Relaxed surfaces of Bi4InTe7 (P-3m1)

Miller indices refer to the conventional cell with roughly a = 4.4 Å, c = 24.7 Å. A slab's termination, or an adsorbate's site, needn't be the most stable one. Unless it was free, the lattice is the bulk crystal's, which may come from another functional.

A (12-32) slab (32 Bi, 8 In and 56 Te atoms), relaxed in r2SCAN+rVV10 with the first 46 atoms held:
96
Lattice="11.5691 0 0 3.3055 24.8246 0 0 0 28.5469" pbc="T T F"
Te 8.264 2.217 11.461
Te 10.743 6.056 11.495
In 10.743 0.495 12.141
Te 4.132 9.101 12.102
Te 6.611 12.907 12.141
Bi 11.569 21.424 12.113
Bi 1.653 4.391 12.169
Te 9.09 16.714 12.179
Te 14.048 19.759 12.786
Te 4.958 23.598 12.821
Te 4.132 2.382 12.882
Te 6.611 6.221 12.917
Bi 9.09 10.926 12.851
Bi 11.569 15.054 12.852
Te 11.569 9.266 13.524
Bi 7.437 21.589 13.535
In 6.611 0.66 13.563
Bi 9.09 4.556 13.591
Te 2.479 13.073 13.563
Te 4.958 16.879 13.601
Te 9.916 19.924 14.208
Te 12.396 23.763 14.243
Te 11.569 2.547 14.304
Te 2.479 6.386 14.339
Bi 4.958 11.091 14.273
Bi 7.437 15.219 14.274
Te 7.437 9.431 14.946
In 2.479 0.825 14.984
Bi 4.958 4.721 15.012
Te 9.916 13.238 14.984
Te 12.396 17.044 15.023
Bi 3.305 21.754 14.956
Te 5.785 20.089 15.63
Te 7.437 2.712 15.726
Bi 12.396 11.256 15.695
Bi 3.305 15.384 15.696
Te 8.264 23.928 15.665
Te 9.916 6.551 15.761
In 9.916 0.99 16.406
Bi 0.826 4.886 16.434
Te 3.305 9.596 16.368
Te 5.785 13.403 16.406
Te 8.264 17.209 16.445
Bi 10.743 21.919 16.378
Te 13.222 20.254 17.052
Te 4.132 24.093 17.086
Te 11.605 5.531 7.269
Bi 2.298 3.953 8.043
Te 9.89 16.323 7.951
Te 5.298 1.526 8.515
Te 7.449 5.755 8.593
Bi 12.184 14.654 8.739
Te 5.721 16.464 9.222
Bi 9.855 4.308 9.258
Te 3.346 12.62 9.28
In 7.361 0.108 9.75
Te 0.983 2.062 9.875
Bi 8.18 15.056 9.87
Te 13.045 23.484 9.879
Te 3.338 5.86 10.025
Bi 5.89 10.628 10.295
Te 10.77 12.832 10.505
Bi 5.92 4.275 10.642
In 3.527 0.638 10.663
Te 8.374 9.127 10.687
Te 13.204 16.569 10.722
Bi 4.229 21.268 10.924
Bi 4.193 14.933 11.183
Te 6.621 19.776 11.346
Bi 1.787 11.196 11.376
Te 9.027 23.448 11.523
Te 3.369 2.862 17.024
Te 5.774 6.534 17.201
Bi 10.608 15.114 17.171
Bi 8.203 11.378 17.364
Bi 8.167 5.042 17.623
Te 10.761 9.741 17.825
In 5.564 0.847 17.884
Te 4.022 17.183 17.86
Bi 6.475 22.035 17.905
Te 13.195 13.478 18.042
Bi 6.505 15.682 18.252
Te 9.057 20.451 18.522
Te 10.92 2.826 18.668
Bi 4.216 11.254 18.677
Te 11.412 24.248 18.672
In 1.729 1.378 18.797
Te 6.675 9.846 19.325
Te 9.05 13.69 19.267
Bi 14.11 22.002 19.289
Bi 11.78 11.656 19.808
Te 4.947 20.555 19.954
Te 7.098 24.784 20.032
Bi 10.097 22.357 20.504
Te 2.505 9.987 20.596
Te 12.359 20.779 21.278

A (10-13) slab (12 Bi, 3 In and 21 Te atoms), relaxed in r2SCAN+rVV10 with the first 14 atoms held:
36
Lattice="4.3727 0 0 2.1864 27.1502 0 0 0 24.3804" pbc="T T F"
In 2.186 20.812 10.272
Te 4.373 18.659 10.669
Bi 2.186 16.243 10.946
Te 2.186 10.931 11.279
Te 4.373 14.143 11.369
Bi 4.373 8.835 11.703
Te 2.186 6.444 11.991
Bi 4.373 4.054 12.28
Te 2.186 25.896 12.614
Te 2.186 1.958 12.704
Bi 4.373 23.796 13.036
Te 2.186 21.38 13.313
In 4.373 19.227 13.711
Te 2.186 17.074 14.109
Te 2.186 20.422 7.442
Bi 4.373 18.236 7.701
Te 4.373 12.683 7.873
Te 2.186 15.955 8.023
Bi 2.186 10.753 8.33
Te 4.373 8.098 8.637
Bi 2.186 5.863 8.98
Te 2.186 0.275 9.079
Te 4.373 3.698 9.263
Bi 2.186 25.559 9.652
Te 4.373 22.815 10.118
Bi 4.373 14.391 14.332
Te 4.373 9.189 14.728
Te 2.186 12.501 14.886
Bi 2.186 7.026 15.003
Te 4.373 4.79 15.357
Bi 2.186 2.158 15.658
Te 4.373 0.242 16.182
Te 4.373 24.109 16.17
Bi 2.186 22.023 16.288
Te 4.373 19.629 16.644
In 2.186 17.468 17.164

A (21-31) slab (32 Bi, 8 In and 56 Te atoms), relaxed in r2SCAN+rVV10 with the first 42 atoms held:
96
Lattice="11.5691 0 0 4.1318 24.7005 0 0 0 27.0151" pbc="T T F"
Te 8.264 8.317 11.212
Te 5.785 15.886 11.173
In 14.875 24.452 11.192
Te 10.743 5.34 11.517
Bi 8.264 14.135 11.549
Te 5.785 22.638 11.565
Bi 1.653 3.584 11.893
Te 10.743 12.06 11.907
Bi 8.264 20.536 11.921
Te 4.132 1.482 12.249
Bi 13.222 9.985 12.264
Te 10.743 18.78 12.297
Te 4.132 8.234 12.641
Te 13.222 15.803 12.602
In 10.743 24.369 12.621
Te 6.611 5.257 12.946
Bi 4.132 14.052 12.978
Te 13.222 22.555 12.994
Bi 9.09 3.501 13.322
Te 6.611 11.977 13.336
Bi 4.132 20.453 13.35
Te 11.569 1.399 13.678
Bi 9.09 9.902 13.693
Te 6.611 18.697 13.726
Te 9.09 15.72 14.031
Te 11.569 8.151 14.069
In 6.611 24.286 14.05
Te 2.479 5.174 14.375
Bi 11.569 13.969 14.407
Te 9.09 22.472 14.423
Bi 4.958 3.418 14.751
Te 2.479 11.894 14.765
Bi 11.569 20.37 14.779
Te 7.437 1.316 15.106
Bi 4.958 9.819 15.122
Te 14.048 18.614 15.155
Te 7.437 8.068 15.498
Te 4.958 15.637 15.46
In 14.048 24.203 15.479
Te 9.916 5.091 15.803
Bi 7.437 13.886 15.836
Te 4.958 22.389 15.852
Te 11.658 5.434 7.142
Te 5.507 1.635 7.668
Bi 2.417 3.873 7.684
Te 13.997 16.029 8.289
Te 7.538 5.556 8.563
Te 13.841 23.092 8.634
Bi 4.792 14.322 8.882
In 11.514 24.609 8.851
Te 1.182 1.537 9.032
Bi 9.913 3.992 9.01
Te 7.48 12.285 9.092
Bi 5.082 20.839 9.251
Te 7.397 19.172 9.437
In 3.784 0.522 9.62
Bi 10.001 10.169 9.711
Te 12.492 8.603 9.822
Te 9.786 15.989 9.764
Te 3.341 5.409 10.01
Te 9.579 22.877 9.969
Bi 12.282 14.539 10.056
Te 3.33 12.228 10.272
Bi 5.956 3.807 10.367
Bi 12.414 20.903 10.566
Te 14.758 19.097 10.695
Te 8.339 1.69 10.886
Bi 5.891 10.502 10.863
Bi 0.63 3.009 16.16
Te 9.967 11.826 16.251
Bi 7.351 20.207 16.385
Te 3.453 1.031 16.535
Te 9.942 18.522 16.606
Bi 12.375 9.643 16.799
Te 3.34 7.926 16.923
Te 12.405 15.427 16.901
In 9.44 23.498 17.039
Te 5.706 4.884 17.146
Bi 3.207 13.333 17.238
Bi 8.139 3.254 17.303
Te 12.136 22.443 17.474
Bi 3.39 19.916 17.691
Te 10.638 1.11 17.849
Te 5.79 11.563 17.822
Bi 8.372 9.293 18.055
Te 5.779 18.356 18.071
Te 8.164 15.226 18.307
In 5.724 23.998 18.411
Te 10.844 7.808 18.486
Bi 10.644 13.66 18.462
Bi 10.923 20.118 18.875
Te 8.117 21.924 18.912
Te 13.235 11.559 19.085
Bi 4.361 9.455 19.228
Te 13.286 18.405 19.474
Te 6.698 7.735 19.792

A (21-33) slab (32 Bi, 8 In and 56 Te atoms), relaxed in r2SCAN+rVV10 with the first 36 atoms held:
96
Lattice="11.5691 0 0 0.8264 25.0301 0 0 0 25.5776" pbc="T T F"
Bi 9.09 9.063 10.71
Te 2.479 4.287 10.847
Te 11.569 7.28 10.884
Bi 4.958 2.5 11.02
Te 7.437 0.371 11.134
In 10.743 23.557 11.297
Te 1.653 21.712 11.46
Bi 4.132 19.583 11.574
Te 9.09 14.804 11.71
Te 6.611 17.796 11.747
Bi 11.569 13.021 11.884
Te 2.479 10.919 12.002
Bi 4.958 8.817 12.12
Te 9.916 4.042 12.258
Te 7.437 7.035 12.294
Bi 0.826 2.255 12.431
Te 3.305 0.126 12.544
In 6.611 23.311 12.707
Te 9.09 21.467 12.87
Bi 11.569 19.338 12.984
Te 4.958 14.558 13.12
Te 2.479 17.551 13.157
Bi 7.437 12.775 13.294
Te 9.916 10.673 13.412
Bi 0.826 8.572 13.531
Te 5.785 3.796 13.668
Te 3.305 6.789 13.704
Bi 8.264 2.009 13.841
Te 11.569 24.91 13.954
In 2.479 23.066 14.117
Te 4.958 21.221 14.28
Bi 7.437 19.092 14.394
Te 0.826 14.312 14.53
Te 9.916 17.305 14.567
Bi 3.305 12.53 14.704
Te 5.785 10.428 14.822
Te 2.529 22.687 7.368
Te 9.84 15.667 7.479
Te 7.543 18.825 7.472
Bi 5.056 20.44 7.596
Te 3.312 11.739 7.745
Bi 0.584 13.859 7.821
Te 10.655 4.808 8.039
Te 8.35 7.975 8.128
Bi 5.903 9.612 8.127
Te 4.206 1.141 8.264
Bi 1.397 3.016 8.419
In 7.411 24.226 8.353
Te 5.708 15.465 8.789
Bi 0.872 20.664 8.772
Te 9.974 22.349 8.792
Te 3.315 18.504 8.882
Te 10.729 11.605 8.974
Bi 8.149 13.913 9.007
Bi 1.745 9.81 9.366
Te 6.514 4.551 9.471
Te 4.124 7.689 9.454
Bi 8.962 3.06 9.601
In 3.482 24.224 9.56
Te 0.074 0.696 9.671
Te 5.698 22.093 10.023
Bi 8.348 19.779 10.074
Bi 4.187 13.415 10.229
Te 1.616 15.098 10.285
Te 10.81 18.147 10.362
Te 6.568 11.171 10.532
Te 1.585 3.455 15.105
Te 10.768 6.507 15.139
Bi 8.2 8.198 15.176
Bi 4.076 1.883 15.283
Te 7.475 24.518 15.444
Bi 3.443 18.532 15.811
Te 0.752 20.885 15.771
In 9.691 22.408 15.781
Bi 10.649 11.798 16.04
Te 8.252 13.894 15.957
Te 5.892 17.052 15.968
Bi 4.237 7.707 16.406
Te 1.659 10.002 16.443
Te 9.061 3.107 16.54
Bi 11.544 1.018 16.598
Te 6.683 6.164 16.638
Te 3.243 24.302 16.645
Bi 10.995 18.529 17.02
In 5.756 22.256 17.142
Te 8.226 20.464 17.16
Bi 6.471 11.953 17.259
Te 4.045 13.611 17.292
Te 1.759 16.787 17.4
Bi 11.792 7.762 17.601
Te 9.074 9.863 17.664
Bi 7.269 1.22 17.829
Te 4.867 2.835 17.928
Te 2.556 5.983 17.977
Te 10.736 23.91 18.02
In 1.754 22.233 18.496

A (1 0 -1 13) slab (28 Bi, 7 In and 49 Te atoms), relaxed in r2SCAN+rVV10 with the first 54 atoms held:
84
Lattice="4.3727 0 0 2.1864 55.0601 0 0 0 31.2544" pbc="T T F"
Bi 2.186 3.669 11.604
Bi 2.186 34.834 11.815
Te 4.373 47.601 11.937
In 4.373 11.044 12.235
Te 4.373 53.439 12.318
Te 2.186 29.546 12.533
Bi 4.373 42.314 12.655
Te 4.373 5.728 12.897
Bi 2.186 18.419 12.866
Te 4.373 36.881 13.083
Bi 4.373 0.283 13.3
Te 2.186 12.974 13.27
Bi 4.373 31.448 13.511
Te 2.186 44.215 13.633
Te 4.373 20.323 13.849
In 2.186 7.658 13.931
Te 2.186 50.053 14.014
Te 4.373 26.16 14.229
Bi 2.186 38.928 14.351
Te 2.186 2.342 14.593
Bi 4.373 15.033 14.562
Te 2.186 33.495 14.779
Te 4.373 9.588 14.965
Bi 4.373 51.957 14.996
Bi 2.186 28.062 15.207
Te 4.373 40.83 15.329
Te 2.186 16.937 15.545
In 4.373 4.272 15.627
Te 4.373 46.667 15.71
Te 2.186 22.774 15.925
Bi 4.373 35.542 16.047
Bi 2.186 11.647 16.258
Te 2.186 54.016 16.289
Te 4.373 30.109 16.475
Te 2.186 6.202 16.661
Bi 2.186 48.571 16.692
Bi 4.373 24.676 16.903
Te 2.186 37.444 17.025
Te 4.373 13.551 17.241
In 2.186 0.886 17.323
Te 2.186 43.281 17.406
Te 4.373 19.389 17.621
Bi 2.186 32.156 17.743
Bi 4.373 8.261 17.954
Te 4.373 50.63 17.985
Te 2.186 26.723 18.171
Te 4.373 2.816 18.357
Bi 4.373 45.185 18.388
Bi 2.186 21.29 18.599
Te 4.373 34.058 18.721
Te 2.186 10.165 18.937
In 2.186 52.56 19.019
Bi 4.373 28.77 19.439
Bi 2.186 4.875 19.65
Te 4.373 8.649 7.376
Te 4.373 39.699 7.515
Bi 2.186 10.445 8.453
Bi 2.186 41.597 8.76
Te 2.186 5.097 8.898
Te 2.186 36.178 9.088
Te 4.373 12.637 9.553
Te 4.373 43.604 9.711
Bi 4.373 6.935 9.94
Bi 4.373 38.096 9.974
Te 4.373 1.769 10.632
In 2.186 14.387 10.776
Te 4.373 32.915 10.859
Bi 2.186 45.809 11.13
Te 2.186 9.071 11.166
Te 4.373 16.266 11.335
Te 2.186 40.172 11.327
Te 4.373 23.405 19.886
Te 2.186 47.327 19.919
Te 4.373 54.537 20.091
Te 2.186 30.677 20.385
In 4.373 49.215 20.482
Te 4.373 6.776 20.621
Bi 2.186 25.428 20.824
Bi 4.373 1.608 21.317
Te 2.186 50.955 21.712
Te 4.373 27.302 22.017
Te 2.186 3.45 22.356
Bi 4.373 53.157 22.796
Te 2.186 54.95 23.878

A (11-27) slab (24 Bi, 6 In and 42 Te atoms), relaxed in r2SCAN+rVV10 with the first 29 atoms held:
72
Lattice="7.5738 0 0 3.7869 29.0223 0 0 0 25.4535" pbc="T T F"
Bi 6.311 9.887 10.793
Bi 5.049 22.278 10.764
In 3.787 26.716 10.945
Bi 6.311 2.133 11.127
Bi 5.049 14.524 11.098
Te 5.049 7.267 11.74
Te 3.787 19.654 11.709
Te 3.787 11.629 11.874
Te 10.098 24.043 11.86
Te 8.836 28.236 11.889
Te 3.787 3.603 12.04
Te 2.525 15.991 12.008
Bi 8.836 21.125 12.621
Bi 2.525 8.734 12.651
In 7.574 25.563 12.803
Bi 2.525 0.98 12.985
Bi 8.836 13.371 12.955
Te 1.262 6.114 13.598
Te 7.574 18.501 13.566
Te 7.574 10.476 13.732
Te 6.311 22.89 13.717
Te 5.049 27.084 13.746
Te 7.574 2.451 13.897
Te 6.311 14.838 13.866
Bi 6.311 7.581 14.508
Bi 5.049 19.972 14.479
In 3.787 24.411 14.661
Bi 5.049 12.218 14.813
Bi 10.098 28.849 14.842
In 0.186 0.097 7.271
Bi 6.176 4.464 7.652
Bi 4.818 16.99 7.736
Te 5.099 1.759 8.071
Te 3.868 14.272 8.097
Te 3.948 22.13 8.087
Te 5.121 9.769 8.153
Te 3.744 5.836 8.288
Te 10.418 26.38 8.261
Te 9.961 18.348 8.381
In 7.716 27.843 8.94
Bi 9.179 23.619 8.962
Bi 2.694 11.048 9.171
Bi 8.921 15.73 9.323
Bi 2.585 3.351 9.372
Te 1.249 8.524 9.744
Te 7.605 20.971 9.9
Te 1.194 0.394 10.155
Te 7.559 4.807 10.239
Te 7.576 12.849 10.181
Te 6.361 25.262 10.243
Te 6.267 17.192 10.305
Te 5.075 4.921 15.296
Te 3.774 9.252 15.424
Te 3.752 17.376 15.377
Te 8.817 25.907 15.405
Te 3.789 1.131 15.746
Te 9.961 21.832 15.797
Te 2.538 13.585 15.853
In 7.593 23.392 16.176
Bi 2.43 6.365 16.285
Bi 8.66 18.838 16.319
Bi 8.665 11.057 16.433
Bi 6.022 27.429 16.622
Te 1.382 3.753 17.245
Te 7.597 16.253 17.308
Te 5.266 24.5 17.346
Te 7.47 7.839 17.509
Te 6.237 12.337 17.453
Te 6.188 20.361 17.488
Te 11.176 28.718 17.569
Bi 6.523 5.121 17.868
Bi 5.2 17.668 17.939

A (12-31) slab (32 Bi, 8 In and 56 Te atoms), relaxed in r2SCAN+rVV10 with the first 44 atoms held:
96
Lattice="11.5691 0 0 -4.1318 24.7005 0 0 0 28.1015" pbc="T T F"
Te -0.826 5.837 11.517
Bi 4.132 21.061 11.589
Bi 1.653 10.538 11.722
In 10.743 0.249 11.841
Bi 4.132 14.66 11.96
Bi 1.653 4.137 12.093
Te 6.611 19.361 12.165
Te 4.132 8.842 12.298
Te -2.479 23.191 12.421
Te 6.611 12.641 12.556
Te 4.132 2.09 12.69
Te -2.479 16.439 12.813
Te 6.611 5.92 12.946
Bi 0 21.144 13.018
Bi 9.09 10.621 13.151
In 6.611 0.332 13.27
Bi 0 14.743 13.389
Bi 9.09 4.22 13.522
Te 2.479 19.444 13.594
Te 0 8.925 13.727
Te 4.958 23.274 13.85
Te 2.479 12.723 13.984
Te 0 2.173 14.119
Te 4.958 16.522 14.242
Te 2.479 6.003 14.375
Bi 7.437 21.227 14.447
Bi 4.958 10.704 14.58
In 2.479 0.415 14.699
Bi 7.437 14.826 14.818
Bi 4.958 4.303 14.951
Te -1.653 19.527 15.023
Te 7.437 9.008 15.156
Te 0.826 23.357 15.279
Te -1.653 12.806 15.413
Te 7.437 2.256 15.548
Te 0.826 16.605 15.671
Te 9.916 6.086 15.803
Bi 3.305 21.31 15.876
Bi 0.826 10.787 16.008
In 9.916 0.498 16.128
Bi 3.305 14.909 16.247
Bi 0.826 4.386 16.38
Te 5.785 19.609 16.452
Te 3.305 9.091 16.585
Te 0.05 5.644 7.282
Bi 2.291 3.987 7.938
Te 5.374 1.58 8.3
Te -1.658 16.161 8.538
Te 7.451 5.742 8.607
Bi 9.868 4.259 9.161
Bi 0.669 14.475 9.335
In 7.398 0.106 9.513
Te 5.64 23.351 9.487
Te 0.992 1.987 9.646
Te 3.284 12.42 9.847
Te 3.352 5.739 10.048
Te 5.665 16.268 9.975
In 3.543 0.493 10.335
Bi 8.18 14.873 10.434
Bi -3.222 20.988 10.411
Bi 5.933 4.125 10.55
Bi 5.813 10.572 10.57
Te -0.837 19.477 10.701
Te 8.348 8.982 10.89
Te -0.798 12.61 10.998
Te 1.617 23.133 11.103
Te 8.341 2.127 11.354
Te 1.644 16.363 11.385
Te -3.367 23.33 16.601
Te 3.285 2.336 16.828
Te 5.817 12.894 16.889
Te 8.252 16.577 17.115
Te 5.77 5.965 17.256
Bi -0.941 21.342 17.448
Bi 8.17 4.457 17.557
In 5.594 0.313 17.697
Bi 8.218 10.805 17.687
Bi -0.943 14.528 17.702
Te 1.622 19.681 17.893
Te -0.795 9.129 18.05
Te 4.031 23.373 18.311
Te 1.649 12.818 18.426
In 1.692 0.636 18.457
Te 10.888 2.112 18.468
Te 4.058 16.593 18.518
Bi 6.687 21.177 18.811
Bi 6.49 15.025 18.879
Bi 4.24 10.593 18.991
Te -2.455 19.67 19.36
Te 6.695 9.144 19.547
Te 9.085 12.982 19.733
Te -0.482 23.805 19.683
Bi 2.702 21.419 20.02
Bi 0.228 10.929 20.132
Te 2.525 9.222 20.835
Te 4.983 19.834 20.759

A (11-26) slab (24 Bi, 6 In and 42 Te atoms), relaxed in r2SCAN+rVV10 with the first 28 atoms held:
72
Lattice="7.5738 0 0 0 27.9312 0 0 0 26.0456" pbc="T T F"
Te 5.049 23.35 10.968
Bi 2.525 4.967 11.095
Bi 1.262 9.615 11.09
Te 6.311 19.164 11.217
Te 0 14.774 11.359
Te 6.311 11.139 11.901
Bi 2.525 25.184 11.944
Te 0 6.778 12.058
In 3.787 20.743 12.058
Te 1.262 2.417 12.214
Bi 5.049 16.303 12.172
Te 0 26.712 12.757
Te 1.262 22.323 12.898
Bi 6.311 3.941 13.025
Bi 5.049 8.588 13.021
Te 2.525 18.137 13.148
Te 3.787 13.747 13.289
Te 2.525 10.112 13.831
Bi 6.311 24.157 13.874
Te 3.787 5.751 13.988
In 0 19.716 13.988
Te 5.049 1.39 14.144
Bi 1.262 15.276 14.102
Te 3.787 25.686 14.687
Te 5.049 21.296 14.828
Bi 2.525 2.914 14.955
Bi 1.262 7.561 14.951
Te 6.311 17.11 15.078
Te 0.221 17.023 7.448
Bi 1.06 11.838 7.574
Te 6.68 21.343 7.578
Te 0.098 9.155 8.115
Te 6.208 13.251 8.127
In 4 22.82 8.084
Bi 5.55 18.676 8.271
Bi 2.337 27.195 8.351
Te 1.335 4.667 8.47
Te 7.522 0.755 8.836
Te 1.198 24.582 8.981
Bi 5.146 10.704 9.239
Bi 6.482 6.016 9.403
Te 3.911 15.934 9.416
Te 2.597 20.339 9.467
Te 5.036 3.534 10.143
Te 2.497 12.219 10.128
Bi 1.394 17.284 10.069
Bi 6.386 26.267 10.089
In 0.07 21.679 10.239
Te 3.797 7.883 10.287
Te 3.714 27.787 10.881
Te 0.073 12.673 15.164
Te 7.563 4.646 15.759
In 3.717 18.781 15.806
Te 1.289 0.31 15.918
Te 6.324 8.995 15.902
Bi 4.975 14.193 15.957
Bi 2.393 23.176 15.977
Bi 4.879 6.512 16.642
Te 1.189 20.121 16.578
Te 7.45 24.526 16.629
Bi 6.215 1.825 16.806
Te 2.589 15.877 17.065
Te 3.839 11.773 17.209
Te 2.452 7.861 17.576
Bi 1.45 13.265 17.695
Bi 5.81 21.784 17.775
Te 3.689 3.373 17.931
Te 5.153 27.209 17.919
In 7.361 17.64 17.961
Bi 2.727 0.69 18.471
Te 4.681 19.117 18.468
Te 3.566 23.437 18.598
